Relaxed crystal structures

Si9O17 (Immm), relaxed in r2SCAN:
{"group": "Immm", "cell": {"a": 7.516, "b": 14.248, "c": 17.382}, "sites": [["Si", "4i", 0, 0, 0.1471], ["Si", "8l", 0, 0.2003, 0.067], ["Si", "8m", 0.2938, 0, 0.277], ["Si", "16o", 0.2064, 0.2021, 0.3319], ["O", "4j", 0.5, 0, 0.2518], ["O", "8k", 0.25, 0.25, 0.25], ["O", "8l", 0, 0.0916, 0.0937], ["O", "8l", 0, 0.2177, 0.3525], ["O", "8m", 0.1764, 0, 0.1997], ["O", "16o", 0.1762, 0.2511, 0.1011], ["O", "16o", 0.2501, 0.4087, 0.1718]]}

Si8O17 (Pmm2), relaxed in r2SCAN:
{"group": "Pmm2", "cell": {"a": 11.915, "b": 11.885, "c": 11.913}, "sites": [["Si", "2g", 0, 0.1835, 0.37], ["Si", "2g", 0, 0.1835, 0.6321], ["Si", "2g", 0, 0.3682, 0.1839], ["Si", "2g", 0, 0.3681, 0.8181], ["Si", "2e", 0.1834, 0, 0.3701], ["Si", "2e", 0.1832, 0, 0.6325], ["Si", "2e", 0.3688, 0, 0.1845], ["Si", "2e", 0.369, 0, 0.8176], ["Si", "4i", 0.1829, 0.3681, 0.001], ["Si", "4i", 0.369, 0.1835, 0.0012], ["O", "2g", 0, 0.2167, 0.501], ["O", "2e", 0.2162, 0, 0.5012], ["O", "1b", 0, 0.5, 0.2153], ["O", "1b", 0, 0.5, 0.7872], ["O", "1c", 0.5, 0, 0.2173], ["O", "1c", 0.5, 0, 0.7841], ["O", "2f", 0.214, 0.5, 0.0008], ["O", "2h", 0.5, 0.2168, 0.0017], ["O", "2g", 0, 0.2971, 0.2978], ["O", "2g", 0, 0.2973, 0.704], ["O", "2e", 0.2966, 0, 0.2978], ["O", "2e", 0.2964, 0, 0.7046], ["O", "4i", 0.2969, 0.2971, 0.001], ["O", "4i", 0.1108, 0.111, 0.3404], ["O", "4i", 0.1109, 0.1113, 0.6613], ["O", "4i", 0.1108, 0.3378, 0.1118], ["O", "4i", 0.1108, 0.3376, 0.8902], ["O", "4i", 0.3394, 0.1111, 0.1121], ["O", "4i", 0.3401, 0.1111, 0.8902], ["O", "1a", 0, 0, -0.0008], ["O", "2e", 0.0906, 0, 0.9448]]}

Si24O48(O2) (P4/mmm), relaxed in r2SCAN:
{"group": "P4/mmm", "cell": {"a": 11.904, "c": 11.904}, "sites": [["Si", "8s", 0.1833, 0, 0.3686], ["Si", "8s", 0.3686, 0, 0.1832], ["Si", "8p", 0.1832, 0.3686, 0], ["O", "4m", 0.2157, 0, 0.5], ["O", "4i", 0, 0.5, 0.2156], ["O", "4n", 0.2156, 0.5, 0], ["O", "8s", 0.2969, 0, 0.2969], ["O", "4j", 0.297, 0.297, 0], ["O", "8r", 0.1109, 0.1109, 0.339], ["O", "16u", 0.1109, 0.3389, 0.1109], ["O", "2g", 0, 0, 0.0507]]}

Si8O17 (Imm2), relaxed in r2SCAN:
{"group": "Imm2", "cell": {"a": 12.426, "b": 12.388, "c": 17.539}, "sites": [["Si", "8e", 0.1249, 0.1251, 0.25], ["Si", "8e", 0.1241, 0.1256, 0.7503], ["Si", "8e", 0.2506, 0.2507, 0.125], ["Si", "8e", 0.2508, 0.2506, 0.8749], ["Si", "8e", 0.3756, 0.1255, 0.0002], ["Si", "8e", 0.1247, 0.3746, 0], ["O", "4c", 0.1442, 0, 0.2289], ["O", "4c", 0.1421, 0, 0.7308], ["O", "4c", 0.3567, 0, 0.4797], ["O", "4c", 0.3573, 0, 0.9803], ["O", "4d", 0, 0.1489, 0.7713], ["O", "4d", 0, 0.1461, 0.2695], ["O", "4d", 0, 0.3524, 0.5208], ["O", "4d", 0, 0.3527, 0.02], ["O", "8e", 0.3021, 0.1573, 0.0725], ["O", "8e", 0.3026, 0.1568, 0.5727], ["O", "8e", 0.1575, 0.302, 0.9274], ["O", "8e", 0.1569, 0.3026, 0.4273], ["O", "8e", 0.1966, 0.1554, 0.3235], ["O", "8e", 0.1992, 0.1588, 0.8214], ["O", "8e", 0.344, 0.3036, 0.1765], ["O", "8e", 0.3415, 0.3015, 0.6781], ["O", "2a", 0, 0, -0.0418], ["O", "4c", 0.0868, 0, 0.9211]]}

Si8O17 (Cmm2), relaxed in r2SCAN:
{"group": "Cmm2", "cell": {"a": 12.425, "b": 12.389, "c": 17.538}, "sites": [["Si", "8f", 0.1247, 0.1253, 0.25], ["Si", "8f", 0.1243, 0.1254, 0.7505], ["Si", "8f", 0.3756, 0.1255, 0.0002], ["Si", "8f", 0.3752, 0.1253, 0.5002], ["Si", "4c", 0.25, 0.25, 0.1249], ["Si", "4c", 0.25, 0.25, 0.375], ["Si", "4c", 0.25, 0.25, 0.6253], ["Si", "4c", 0.25, 0.25, 0.8751], ["O", "4d", 0.1442, 0, 0.2297], ["O", "4d", 0.142, 0, 0.7302], ["O", "4d", 0.3556, 0, 0.48], ["O", "4d", 0.3582, 0, 0.98], ["O", "4e", 0, 0.1488, 0.7709], ["O", "4e", 0, 0.1461, 0.2702], ["O", "4e", 0, 0.3538, 0.5202], ["O", "4e", 0, 0.3516, 0.0208], ["O", "8f", 0.302, 0.1568, 0.0725], ["O", "8f", 0.3026, 0.1573, 0.5728], ["O", "8f", 0.157, 0.302, 0.9275], ["O", "8f", 0.1573, 0.3025, 0.4274], ["O", "8f", 0.1976, 0.1571, 0.3225], ["O", "8f", 0.1983, 0.157, 0.8225], ["O", "8f", 0.3429, 0.3023, 0.1772], ["O", "8f", 0.3426, 0.3028, 0.6775], ["O", "2a", 0, 0, 0.9601], ["O", "4d", 0.0868, 0, 0.923]]}

Si24O48(O2) (I-4m2), relaxed in r2SCAN:
{"group": "I-4m2", "cell": {"a": 12.407, "c": 17.544}, "sites": [["Si", "16j", 0.125, 0.125, 0.2499], ["Si", "16j", 0.25, 0.2501, 0.125], ["Si", "16j", 0.3749, 0.125, 0], ["O", "8i", 0.1455, 0, 0.2297], ["O", "8i", 0.145, 0, 0.7299], ["O", "8i", 0.3552, 0, 0.4798], ["O", "8i", 0.3543, 0, 0.9798], ["O", "16j", 0.3024, 0.1574, 0.0726], ["O", "16j", 0.3024, 0.157, 0.5727], ["O", "16j", 0.1975, 0.1572, 0.3225], ["O", "16j", 0.1976, 0.1571, 0.8227], ["O", "4e", 0, 0, 0.0344]]}

Si24O48(O2) (R3m), relaxed in r2SCAN:
{"group": "R3m", "cell": {"a": 16.81, "c": 20.571}, "sites": [["Si", "18c", -0.1842, -0.1853, 0.184], ["Si", "18c", 0.1842, 0.1851, -0.1839], ["Si", "18c", -0.0622, -0.3075, 0.0619], ["Si", "18c", 0.062, 0.3076, -0.0621], ["O", "18c", -0.249, -0.2658, 0.2339], ["O", "18c", 0.2479, 0.2657, -0.2341], ["O", "9b", 0.0987, -0.0987, 0.1968], ["O", "9b", -0.0989, 0.0989, -0.1971], ["O", "18c", 0.2963, -0.0003, 0.0001], ["O", "9b", -0.0781, 0.0781, 0.1958], ["O", "9b", 0.0777, -0.0777, -0.1947], ["O", "9b", 0.1565, -0.1565, -0.0391], ["O", "9b", -0.1563, 0.1563, 0.0381], ["O", "18c", -0.0075, -0.2207, 0.1101], ["O", "18c", 0.0067, 0.2208, -0.1101], ["O", "3a", 0, 0, 0.0803], ["O", "3a", 0, 0, 0.0216]]}
